Relaxed point defects in Ca2ZnAsN (P21/m)

Each is one defect in a periodic cell, named by the atoms that it adds and removes. Nearby atoms may have rearranged, and its site needn't be the most stable one. Unless it was free, the lattice is the bulk crystal's, which may come from another functional.

Na in place of one Ca atom (As10Ca19N10NaZn10, charge +1, atomic moments summing to 1.3 μB), loosely relaxed in r2SCAN:
50
Lattice="-4.2744 -3.8421 -7.6219 6.676 -7.6843 -0.0053 -2.4015 -7.6843 7.6272" pbc="T T T"
N -3.569 -4.759 -6.297
Zn -1.724 -8.57 -5.636
Zn -1.772 -4.743 -5.648
As -0.424 -10.539 -5.209
As -0.368 -6.658 -5.229
Ca -4.001 -6.634 -4.777
Ca 2.651 -10.528 -4.742
Ca -0.234 -12.57 -2.887
Ca -0.167 -8.527 -2.826
Ca -0.218 -4.706 -2.848
As 2.84 -12.453 -2.377
As -3.807 -8.556 -2.201
As 2.811 -8.607 -2.243
Zn 4.227 -10.521 -1.968
Zn -2.427 -6.604 -1.957
Zn -2.606 -10.56 -1.895
N -0.677 -14.38 -1.298
N -0.676 -10.552 -1.3
N -0.665 -2.844 -1.281
N -0.65 -6.686 -1.238
Na 1.895 -10.7 -0.266
Ca 1.453 -6.523 -0.28
Ca 1.39 -14.404 -0.195
Ca -5.312 -10.548 -0.182
Ca 1.402 -2.793 -0.219
N -0.374 -10.383 -0.062
Ca -1.346 -16.311 0.294
Ca -1.318 -12.624 0.344
Ca 5.288 -8.609 0.27
Ca -1.529 -8.377 0.291
Ca -1.338 -4.71 0.293
N 0.726 -16.336 1.349
N 0.744 -4.719 1.342
N 0.73 -12.731 1.415
Zn 2.242 -8.548 1.894
Zn 2.534 -12.524 1.972
Zn -4.164 -8.618 2.013
As -2.769 -10.526 2.337
As 3.789 -10.501 2.327
As -2.702 -6.701 2.391
Ca 0.277 -10.728 2.581
Ca 0.275 -14.47 2.931
Ca 0.3 -6.467 2.965
Ca 4.007 -12.462 4.814
Ca -2.61 -8.608 4.821
As 0.404 -12.438 5.29
As 0.423 -8.641 5.254
Zn 1.799 -14.37 5.704
Zn 1.796 -10.548 5.663
N 3.589 -14.363 6.354

Na in place of one Ca atom (As10Ca19N10NaZn10, atomic moments summing to 0.6 μB), loosely relaxed in r2SCAN:
50
Lattice="-4.2744 -3.8421 -7.6219 6.676 -7.6843 -0.0053 -2.4015 -7.6843 7.6272" pbc="T T T"
N -3.576 -4.785 -6.324
Zn -1.734 -8.583 -5.632
Zn -1.787 -4.77 -5.645
As -0.375 -10.523 -5.186
As -0.377 -6.674 -5.232
Ca 2.662 -10.541 -4.765
Ca -4.04 -6.652 -4.789
Ca -0.238 -12.507 -2.824
Ca -0.158 -8.595 -2.765
Ca -0.193 -4.724 -2.838
As 2.858 -12.47 -2.397
As 2.832 -8.61 -2.256
As -3.875 -8.558 -2.241
Zn 4.241 -10.533 -1.996
Zn -2.423 -6.643 -1.996
Zn -2.566 -10.514 -1.827
N -0.685 -14.369 -1.294
N -0.654 -6.704 -1.254
N -0.659 -2.846 -1.288
N -0.656 -10.567 -1.189
Na 1.888 -10.722 -0.333
Ca 1.438 -6.552 -0.275
Ca 1.385 -14.411 -0.198
Ca -5.311 -10.538 -0.188
Ca 1.401 -2.82 -0.23
N -0.272 -10.251 0.105
Ca -1.669 -8.491 0.198
Ca -1.362 -16.299 0.283
Ca -1.287 -12.528 0.336
Ca 5.28 -8.614 0.257
Ca -1.346 -4.743 0.266
N 0.709 -16.334 1.344
N 0.733 -4.742 1.337
N 0.735 -12.777 1.429
Zn 2.295 -8.52 1.922
Zn 2.53 -12.529 1.98
Zn -4.189 -8.605 2.027
As 3.799 -10.5 2.323
Ca 0.286 -10.63 2.405
As -2.828 -10.535 2.386
As -2.685 -6.714 2.373
Ca 0.247 -14.458 2.938
Ca 0.303 -6.477 2.989
Ca 4.008 -12.437 4.815
Ca -2.599 -8.601 4.812
As 0.446 -8.599 5.233
As 0.421 -12.435 5.319
Zn 1.803 -14.364 5.714
Zn 1.789 -10.523 5.663
N 3.596 -14.366 6.355

Na in place of one Ca atom (As10Ca19N10NaZn10, charge -1), relaxed in r2SCAN:
50
Lattice="-4.2744 -3.8421 -7.6219 6.676 -7.6843 -0.0053 -2.4015 -7.6843 7.6272" pbc="T T T"
N -3.57 -4.803 -6.326
Zn -1.767 -8.645 -5.697
Zn -1.758 -4.805 -5.714
As -0.362 -10.569 -5.331
As -0.384 -6.726 -5.301
Ca 2.703 -10.555 -4.797
Ca -3.988 -6.722 -4.773
Ca -0.241 -12.449 -2.813
Ca -0.232 -8.7 -2.816
Ca -0.289 -4.817 -2.843
As 2.823 -12.509 -2.36
As -3.935 -8.635 -2.316
As 2.817 -8.642 -2.349
Zn -2.558 -10.573 -1.933
Zn 4.146 -10.579 -1.904
Zn -2.489 -6.757 -1.93
N -0.705 -14.39 -1.301
N -0.763 -10.567 -1.336
N -0.685 -6.746 -1.309
N -0.717 -2.893 -1.283
Ca -5.311 -10.575 -0.265
Na 1.409 -10.574 -0.288
Ca 1.365 -2.875 -0.258
Ca 1.366 -14.379 -0.247
Ca 1.371 -6.744 -0.235
Ca -1.312 -12.444 0.247
Ca -1.307 -8.685 0.243
Ca 5.306 -8.65 0.246
Ca -1.364 -16.318 0.256
Ca -1.372 -4.819 0.256
N 0.72 -16.34 1.275
N 0.704 -4.789 1.297
N 0.682 -12.568 1.38
N 0.689 -8.553 1.383
Zn 2.504 -12.466 1.893
Zn 2.509 -8.655 1.906
Zn -4.149 -8.64 1.897
As -2.775 -10.568 2.319
As 3.902 -10.564 2.347
As -2.783 -6.714 2.301
Ca 0.274 -14.416 2.849
Ca 0.325 -10.558 2.774
Ca 0.25 -6.718 2.85
Ca 3.981 -12.469 4.776
Ca -2.701 -8.656 4.785
As 0.385 -12.476 5.323
As 0.338 -8.657 5.298
Zn 1.767 -14.403 5.7
Zn 1.761 -10.536 5.709
N 3.572 -14.402 6.316
